Relaxed point defects in Zn2SnSiAs4 (I-4)

Each is one defect in a periodic cell, named by the atoms that it adds and removes. Nearby atoms may have rearranged, and its site needn't be the most stable one. Unless it was free, the lattice is the bulk crystal's, which may come from another functional.

Bi in place of one Sn atom (As64BiSi16Sn15Zn32, charge +1), relaxed in r2SCAN:
128
Lattice="0 -11.4653 -11.3558 -11.4653 0 -11.3558 11.4653 0 -11.3558" pbc="T T T"
As 1.599 -9.955 -29.959
Bi -0.002 -11.462 -28.377
As 4.275 -9.916 -26.881
As 1.461 -7.279 -26.883
As -1.536 -9.85 -26.815
Zn 2.89 -11.438 -25.515
Si 0.012 -8.571 -25.525
Zn 2.87 -5.732 -25.544
As 1.313 -10.051 -24.208
As 7.05 -10.055 -24.222
As -4.421 -10.043 -24.211
As -1.326 -7.13 -24.205
As 4.415 -7.142 -24.22
As 1.316 -4.324 -24.225
Zn -0.001 -11.464 -22.703
Zn 5.724 -11.452 -22.719
Sn -2.866 -8.597 -22.696
Sn 2.873 -8.592 -22.703
Zn 0.009 -5.723 -22.709
As -7.126 -10.14 -21.21
As -1.401 -10.148 -21.197
As 4.329 -10.147 -21.198
As 10.057 -10.147 -21.216
As -4.333 -7.043 -21.202
As 1.399 -7.05 -21.201
As 7.129 -7.047 -21.203
As -1.411 -4.412 -21.206
As 4.332 -4.415 -21.204
As 1.403 -1.313 -21.219
Si 2.864 -11.463 -19.872
Si 8.574 -11.446 -19.903
Zn -5.723 -8.596 -19.863
Zn 0.002 -8.6 -19.86
Zn 5.729 -8.594 -19.866
Si -2.868 -5.732 -19.873
Si 2.869 -5.735 -19.882
Zn -5.742 -2.87 -19.861
Zn 0.029 -2.886 -19.893
Zn 5.737 -2.872 -19.868
As -1.599 -1.511 -18.602
As -4.179 -10.007 -18.542
As 1.549 -10.009 -18.539
As 7.274 -10.011 -18.539
As -7.276 -7.187 -18.545
As -1.551 -7.187 -18.543
As 4.179 -7.189 -18.542
As 9.917 -7.177 -18.544
As -4.19 -4.278 -18.543
As 1.548 -4.287 -18.543
As 7.287 -4.274 -18.541
As 4.191 -1.454 -18.54
Zn 8.579 -8.571 -17.061
Zn 2.887 -2.892 -17.061
Sn -5.722 -11.462 -17.032
Sn -0.001 -11.463 -17.03
Zn -8.577 -8.579 -17.019
Zn -2.866 -8.596 -17.038
Zn 2.861 -8.597 -17.039
Sn -5.735 -5.732 -17.024
Sn -0.001 -5.741 -17.031
Sn 5.731 -5.731 -17.045
Zn -2.89 -2.885 -17.018
As -1.467 -9.912 -15.528
As 4.262 -9.913 -15.524
As -4.268 -7.283 -15.526
As 1.463 -7.284 -15.525
As 7.194 -7.272 -15.518
As -7.201 -4.179 -15.526
As -1.462 -4.185 -15.526
As 4.269 -4.192 -15.516
As 9.999 -4.177 -15.524
As 1.534 -1.611 -15.463
As -4.277 -1.547 -15.525
As 7.2 -1.548 -15.524
Zn -2.863 -11.461 -14.19
Si -5.731 -8.595 -14.196
Si -0.004 -8.599 -14.201
Si 5.728 -8.599 -14.202
Zn -2.871 -5.735 -14.187
Zn 2.863 -5.744 -14.185
Zn 8.601 -5.722 -14.186
Si -5.737 -2.869 -14.195
Si -0.014 -2.891 -14.171
Si 5.735 -2.864 -14.202
Zn -8.603 -0.004 -14.19
Zn -2.891 -0.026 -14.158
As 1.316 -10.053 -12.869
As -1.317 -7.141 -12.867
As 4.419 -7.143 -12.863
As -4.416 -4.323 -12.864
As 1.324 -4.333 -12.851
As 7.045 -4.32 -12.864
As -7.051 -1.409 -12.865
As -1.314 -1.412 -12.852
As 4.418 -1.419 -12.855
As 10.149 -1.409 -12.868
Zn -0.003 -11.461 -11.372
Sn -2.875 -8.587 -11.362
Sn 2.865 -8.6 -11.364
Zn -5.735 -5.731 -11.361
Zn -0.012 -5.737 -11.354
Zn 5.731 -5.73 -11.36
Sn -8.594 -2.875 -11.363
Sn 8.597 -2.861 -11.364
Zn -5.728 -0.009 -11.362
Sn -2.875 -2.871 -11.349
Sn 2.863 -2.865 -11.34
As 1.408 -7.049 -9.851
As 7.122 -1.321 -9.853
As -1.402 -4.413 -9.845
As 4.331 -4.419 -9.846
As -4.332 -1.315 -9.842
As 1.398 -1.315 -9.84
Zn -0.028 -8.578 -8.538
Si -2.871 -5.729 -8.526
Si 2.866 -5.732 -8.517
Zn -0.003 -2.866 -8.504
Si -8.576 -0.019 -8.548
Si -2.865 -0.001 -8.517
As 1.55 -4.277 -7.186
As -1.549 -1.454 -7.183
As 4.179 -1.457 -7.186
Sn -0.002 -5.722 -5.674
Zn -2.865 -2.862 -5.682
Zn 2.863 -2.864 -5.682
Sn 5.719 0 -5.675
As 1.463 -1.549 -4.172
Si 0.001 -2.865 -2.845

Bi in place of one Sn atom (As64BiSi16Sn15Zn32, charge -1), relaxed in r2SCAN:
128
Lattice="0 -11.4653 -11.3558 -11.4653 0 -11.3558 11.4653 0 -11.3558" pbc="T T T"
As 1.686 -9.874 -30.013
Sn -5.721 -11.462 -28.38
Bi 0.027 -11.46 -28.403
Sn 5.721 -11.461 -28.378
Zn -2.847 -8.608 -28.391
Sn 0.001 -5.74 -28.38
As 4.262 -9.92 -26.856
As 1.455 -7.286 -26.864
As -1.535 -9.841 -26.761
Zn -8.595 -11.459 -25.543
Si -0.036 -8.576 -25.524
Zn -2.868 -5.743 -25.54
Zn 2.864 -5.734 -25.542
As -4.413 -10.044 -24.212
As 1.308 -10.039 -24.211
As 7.048 -10.049 -24.227
As -1.308 -7.104 -24.18
As 4.411 -7.142 -24.21
As 1.327 -4.308 -24.217
Zn 5.714 -11.447 -22.735
Sn -8.582 -8.593 -22.707
Sn -2.864 -8.584 -22.702
Sn 2.856 -8.592 -22.694
Sn 8.598 -8.608 -22.7
Zn 0.017 -5.712 -22.702
As -7.075 -10.151 -21.253
As 10.048 -10.169 -21.194
As -1.405 -10.147 -21.202
As 4.33 -10.14 -21.196
As -4.328 -7.041 -21.193
As 1.404 -7.035 -21.185
As 7.133 -7.048 -21.202
As -1.399 -4.418 -21.219
As 4.329 -4.405 -21.204
As 1.415 -1.282 -21.19
Si -2.869 -11.462 -19.872
Si -8.558 -11.402 -19.905
Zn -5.735 -8.599 -19.868
Zn -0.004 -8.596 -19.862
Zn 5.741 -8.599 -19.853
Si -8.597 -5.741 -19.874
Si -2.86 -5.718 -19.876
Si 2.866 -5.714 -19.867
Si 8.599 -5.74 -19.868
Zn -5.722 -2.863 -19.863
Zn 5.726 -2.857 -19.856
Zn -0.021 -2.85 -19.89
As -1.666 -1.549 -18.634
As -4.186 -10.008 -18.534
As 1.552 -10.009 -18.54
As 7.294 -10.019 -18.544
As -7.284 -7.196 -18.535
As -1.548 -7.178 -18.538
As 4.186 -7.177 -18.541
As 9.93 -7.2 -18.549
As -4.168 -4.263 -18.534
As 1.535 -4.256 -18.548
As 7.281 -4.279 -18.54
As 4.172 -1.436 -18.547
Sn -5.729 -5.727 -17.051
Sn 0 -11.462 -17.026
Zn -8.577 -8.582 -17.013
Zn -2.87 -8.59 -17.035
Zn 2.869 -8.591 -17.04
Sn -0.002 -5.717 -17.025
Sn 5.734 -5.728 -17.02
Zn -8.594 -2.87 -17.031
Zn -2.872 -2.867 -17.02
Zn 2.85 -2.849 -17.039
As -1.463 -9.908 -15.525
As 4.272 -9.911 -15.527
As -4.273 -7.274 -15.525
As 1.469 -7.272 -15.528
As 7.203 -7.287 -15.538
As -7.191 -4.188 -15.522
As -1.455 -4.172 -15.508
As 4.268 -4.17 -15.538
As 10 -4.186 -15.523
As -4.261 -1.543 -15.509
As 7.196 -1.547 -15.526
As 1.548 -1.638 -15.384
Si -5.734 -8.589 -14.198
Si 0.006 -8.593 -14.201
Si 5.742 -8.596 -14.203
Zn -2.864 -5.73 -14.19
Zn 2.876 -5.721 -14.187
Si -5.729 -2.872 -14.201
Si 0.043 -2.899 -14.162
Si 5.733 -2.868 -14.201
Zn 8.601 0 -14.188
Zn -2.861 -0.002 -14.148
Zn 2.877 -0.012 -14.136
As 1.323 -10.045 -12.862
As -1.326 -7.152 -12.863
As 4.424 -7.139 -12.872
As -4.41 -4.321 -12.859
As 7.052 -4.323 -12.868
As -7.046 -1.415 -12.873
As -1.3 -1.432 -12.855
As 10.146 -1.41 -12.858
As 1.319 -4.366 -12.819
As 4.425 -1.427 -12.847
Zn 0.002 -11.458 -11.359
Zn -5.734 -5.726 -11.358
Zn 5.736 -5.731 -11.359
Zn -5.71 -0.016 -11.385
Zn 0.002 -0.001 -11.359
Zn -0.012 -5.751 -11.348
Sn -2.858 -2.87 -11.341
Sn 2.868 -2.879 -11.341
Sn 8.586 -2.862 -11.347
Sn -8.603 -2.844 -11.343
As 1.407 -7.036 -9.864
As 7.083 -1.303 -9.89
As -1.402 -4.425 -9.834
As 4.337 -4.419 -9.835
As -4.327 -1.32 -9.842
As 1.408 -1.317 -9.843
Zn 0.016 -8.597 -8.543
Zn 0.006 -2.87 -8.506
Si 2.872 -0.002 -8.515
Si 8.563 -0.047 -8.543
As 1.553 -4.284 -7.18
As -1.548 -1.455 -7.183
As 4.19 -1.456 -7.177
Zn -2.867 -2.868 -5.681
As 1.464 -1.55 -4.168
Si -0.003 -2.864 -2.841

Bi in place of one Sn atom (As64BiSi16Sn15Zn32, atomic moments summing to 0.5 μB), relaxed in r2SCAN:
128
Lattice="0 -11.4653 -11.3558 -11.4653 0 -11.3558 11.4653 0 -11.3558" pbc="T T T"
As 1.644 -9.909 -29.988
Bi 0.007 -11.456 -28.392
As 4.269 -9.916 -26.87
As 1.457 -7.284 -26.874
As -1.542 -9.836 -26.78
Zn -8.597 -11.461 -25.543
Zn 2.881 -11.451 -25.504
Si -0.016 -8.568 -25.521
Zn -2.867 -5.73 -25.54
Zn 2.867 -5.734 -25.544
As 7.049 -10.052 -24.222
As -4.414 -10.043 -24.215
As 1.308 -10.039 -24.207
As -1.316 -7.111 -24.188
As 4.416 -7.14 -24.216
As 1.322 -4.317 -24.219
Zn 0.001 -11.462 -22.709
Zn 5.719 -11.45 -22.727
Sn -8.59 -8.595 -22.713
Sn -2.866 -8.588 -22.702
Sn 2.866 -8.59 -22.701
Zn 0.011 -5.713 -22.703
As 10.055 -10.155 -21.203
As -7.094 -10.146 -21.235
As -1.403 -10.145 -21.201
As 4.331 -10.142 -21.199
As -4.332 -7.04 -21.196
As 1.401 -7.039 -21.196
As 7.135 -7.046 -21.204
As -1.407 -4.412 -21.211
As 4.331 -4.408 -21.205
As 1.411 -1.296 -21.204
Si -2.867 -11.461 -19.873
Si -8.566 -11.437 -19.907
Zn -5.729 -8.594 -19.865
Zn 0 -8.595 -19.863
Zn 5.738 -8.596 -19.86
Si -2.863 -5.726 -19.875
Si 2.87 -5.726 -19.876
Zn -5.732 -2.867 -19.861
Zn 0.01 -2.872 -19.893
Zn 5.73 -2.86 -19.86
As -1.636 -1.538 -18.628
As -4.183 -10.005 -18.537
As 1.551 -10.008 -18.541
As 7.289 -10.014 -18.543
As -7.278 -7.185 -18.539
As -1.549 -7.183 -18.54
As 4.186 -7.182 -18.541
As 9.919 -7.185 -18.544
As -4.179 -4.273 -18.539
As 1.547 -4.271 -18.546
As 7.282 -4.274 -18.541
As 4.177 -1.441 -18.544
Sn -5.733 -11.462 -17.031
Sn 0.001 -11.462 -17.031
Sn 5.734 -11.46 -17.031
Zn -8.576 -8.58 -17.017
Zn -2.868 -8.592 -17.035
Zn 2.866 -8.592 -17.04
Zn 8.595 -8.583 -17.042
Sn -11.462 -5.73 -17.031
Sn -5.73 -5.728 -17.04
Sn -0.001 -5.727 -17.033
Sn 5.732 -5.726 -17.031
Zn -2.882 -2.876 -17.024
Zn 2.867 -2.866 -17.046
As -1.463 -9.909 -15.525
As 4.268 -9.91 -15.527
As -4.27 -7.276 -15.524
As 1.465 -7.275 -15.528
As 7.193 -7.273 -15.526
As -7.194 -4.184 -15.525
As -1.455 -4.177 -15.519
As 4.271 -4.179 -15.528
As 10 -4.182 -15.525
As -4.27 -1.546 -15.521
As 7.199 -1.545 -15.525
As 1.542 -1.621 -15.421
Zn -2.862 -11.462 -14.187
Si -5.731 -8.593 -14.196
Si 0.002 -8.593 -14.2
Si 5.734 -8.596 -14.201
Zn -2.863 -5.728 -14.189
Zn 2.872 -5.731 -14.188
Si -5.733 -2.869 -14.199
Si 0.017 -2.893 -14.167
Si 5.733 -2.862 -14.2
Zn -2.878 -0.017 -14.158
As 1.32 -10.047 -12.865
As -1.318 -7.142 -12.863
As 4.42 -7.138 -12.868
As -4.412 -4.319 -12.862
As 7.048 -4.32 -12.867
As -7.045 -1.408 -12.869
As -1.306 -1.419 -12.854
As 4.419 -1.418 -12.853
As 10.149 -1.41 -12.862
As 1.321 -4.349 -12.836
Zn 0 -11.457 -11.364
Sn -2.868 -8.598 -11.356
Zn -5.732 -5.726 -11.36
Zn -0.006 -5.742 -11.35
Zn 5.733 -5.728 -11.36
Sn -8.597 -2.856 -11.356
Sn 8.59 -2.86 -11.356
Zn -5.714 -0.009 -11.376
Sn -2.864 -2.867 -11.346
Sn 2.868 -2.873 -11.344
As 1.408 -7.042 -9.855
As 7.098 -1.311 -9.873
As -1.398 -4.418 -9.842
As 4.335 -4.418 -9.839
As -4.329 -1.315 -9.844
As 1.405 -1.315 -9.844
Zn -0.01 -8.582 -8.536
Si -2.868 -5.73 -8.52
Si 2.867 -5.734 -8.517
Zn 0.004 -2.866 -8.506
Si 2.87 0.001 -8.518
Si 8.569 -0.016 -8.549
As 1.554 -4.276 -7.182
As -1.548 -1.453 -7.185
As 4.186 -1.454 -7.181
Zn -2.865 -2.863 -5.682
Zn 2.869 -2.864 -5.678
As 1.464 -1.547 -4.168
Si -0.001 -2.866 -2.842

Bi in place of one Sn atom (As24BiSi6Sn5Zn12, charge +1), relaxed in HSE06:
48
Lattice="2.8663 -8.599 -5.6779 2.8663 8.599 -5.6779 8.599 -2.8663 5.6779" pbc="T T T"
Zn 5.759 -2.885 -8.555
As 4.133 -1.505 -7.252
As 7.329 1.502 -7.253
As 7.28 -4.288 -7.187
As 9.922 -1.45 -7.194
As 4.181 4.285 -7.191
Sn 5.733 -5.74 -5.682
Zn 8.618 -2.876 -5.692
Bi 5.729 0.005 -5.691
Zn 8.619 2.869 -5.652
Sn 5.73 5.727 -5.681
As 7.184 -7.278 -4.178
As 4.3 -4.188 -4.175
As 10.017 -4.199 -4.171
As 12.91 -1.555 -4.19
As 10.031 1.54 -4.17
As 7.179 4.185 -4.177
As 4.292 7.281 -4.181
As 7.225 -1.589 -4.121
As 4.243 1.583 -4.109
Si 5.755 -8.616 -2.859
Zn 2.831 -5.718 -2.874
Si 11.448 -2.848 -2.862
Zn 8.604 -5.747 -2.844
Si 5.72 -2.884 -2.811
Zn 2.848 -0.04 -2.818
Zn 8.612 0.027 -2.818
Si 5.76 2.884 -2.815
Si 11.465 2.866 -2.835
As 10.153 -7.156 -1.515
As 7.062 -4.324 -1.513
As 4.42 -1.424 -1.5
As 10.142 -1.427 -1.507
As 1.321 1.419 -1.514
As 7.046 1.417 -1.498
As 10.15 4.313 -1.519
Sn 8.6 -8.597 -0.009
Zn 11.446 -5.748 0.025
Sn 8.59 -2.866 0.008
Zn 5.741 -0.009 0.012
Zn 11.456 0.014 -0.008
Sn 8.606 2.872 -0.01
As 10.038 -4.417 1.506
As 7.158 -1.32 1.515
As 10.038 1.317 1.5
Zn 5.737 -2.872 2.83
Si 8.605 -0.001 2.842
Zn 8.602 -2.873 5.67

Bi in place of one Sn atom (As24BiSi6Sn5Zn12, atomic moments summing to 0.5 μB), relaxed in HSE06:
48
Lattice="2.8663 -8.599 -5.6779 2.8663 8.599 -5.6779 8.599 -2.8663 5.6779" pbc="T T T"
Zn 5.73 -2.879 -8.561
As 4.115 -1.512 -7.276
As 7.369 1.536 -7.305
As 7.26 -4.255 -7.178
As 9.905 -1.446 -7.203
As 4.19 4.281 -7.193
Sn 5.73 -5.73 -5.683
Zn 8.593 -2.863 -5.685
Zn 14.324 -2.874 -5.668
Bi 5.745 0.014 -5.677
Zn 2.873 2.877 -5.674
Zn 8.614 2.847 -5.643
As 7.213 -7.283 -4.218
As 4.304 -4.168 -4.183
As 10.001 -4.187 -4.193
As 12.893 -1.556 -4.181
As 10.032 1.523 -4.156
As 7.165 4.174 -4.173
As 4.301 7.283 -4.178
As 7.261 -1.628 -4.064
As 4.204 1.617 -4.069
Si 5.768 -8.582 -2.878
Zn 2.852 -5.715 -2.89
Zn 8.599 -5.742 -2.853
Si 11.439 -2.872 -2.86
Si 5.756 -2.905 -2.803
Zn 2.845 -0.023 -2.805
Zn 8.626 -0.001 -2.797
Si 5.716 2.898 -2.807
Si 11.467 2.861 -2.832
Zn 8.592 5.723 -2.848
As 10.143 -7.16 -1.516
As 7.065 -4.349 -1.478
As 4.432 -1.438 -1.514
As 10.172 -1.431 -1.488
As 1.301 1.418 -1.497
As 7.051 1.432 -1.523
As 10.147 4.31 -1.515
Sn 8.593 -8.608 -0.016
Zn 11.453 -5.735 0.002
Sn 2.871 -2.867 -0.006
Sn 8.607 -2.869 0.003
Zn 5.763 -0.012 -0.021
Sn 8.591 2.873 -0.004
As 10.043 -4.42 1.513
As 7.158 -1.329 1.509
As 10.028 1.31 1.486
Si 8.599 -0.004 2.841

Bi in place of one Sn atom (As24BiSi6Sn5Zn12, charge -1), relaxed in HSE06:
48
Lattice="2.8663 -8.599 -5.6779 2.8663 8.599 -5.6779 8.599 -2.8663 5.6779" pbc="T T T"
Zn 5.687 -2.873 -8.564
As 7.389 1.566 -7.375
As 4.107 -1.492 -7.29
As 7.234 -4.234 -7.178
As 9.881 -1.445 -7.225
As 4.187 4.271 -7.204
Sn 5.72 -5.734 -5.692
Zn 8.564 -2.855 -5.692
Zn 14.305 -2.889 -5.657
Bi 5.779 0.019 -5.661
Sn 11.444 -0.021 -5.713
Zn 2.893 2.863 -5.665
Zn 8.584 2.807 -5.634
As 7.232 -7.3 -4.27
As 4.303 -4.153 -4.207
As 9.978 -4.183 -4.215
As 12.874 -1.558 -4.189
As 10.016 1.489 -4.15
As 7.136 4.155 -4.176
As 4.303 7.277 -4.18
As 7.288 -1.687 -4.013
As 4.162 1.62 -4.042
Si 5.769 -8.551 -2.905
Zn 2.862 -5.707 -2.928
Zn 8.579 -5.746 -2.869
Si 11.425 -2.889 -2.872
Zn 8.57 5.711 -2.861
Si 5.779 -2.938 -2.8
Zn 8.633 -0.053 -2.779
Zn 2.822 -0.024 -2.803
Si 11.452 2.844 -2.84
Si 5.663 2.897 -2.81
As 7.054 1.442 -1.559
As 10.132 -7.166 -1.53
As 4.433 -1.458 -1.539
As 10.194 -1.446 -1.467
As 1.271 1.406 -1.486
As 10.134 4.297 -1.522
As 7.048 -4.395 -1.446
Zn 5.78 -0.019 -0.072
Zn 11.459 -5.72 -0.032
Sn 2.868 -2.87 -0.018
Sn 8.602 -2.885 -0.009
Sn 8.573 2.865 -0.001
As 10.032 -4.437 1.509
As 7.146 -1.343 1.492
As 10.017 1.297 1.469
Si 8.587 -0.016 2.829
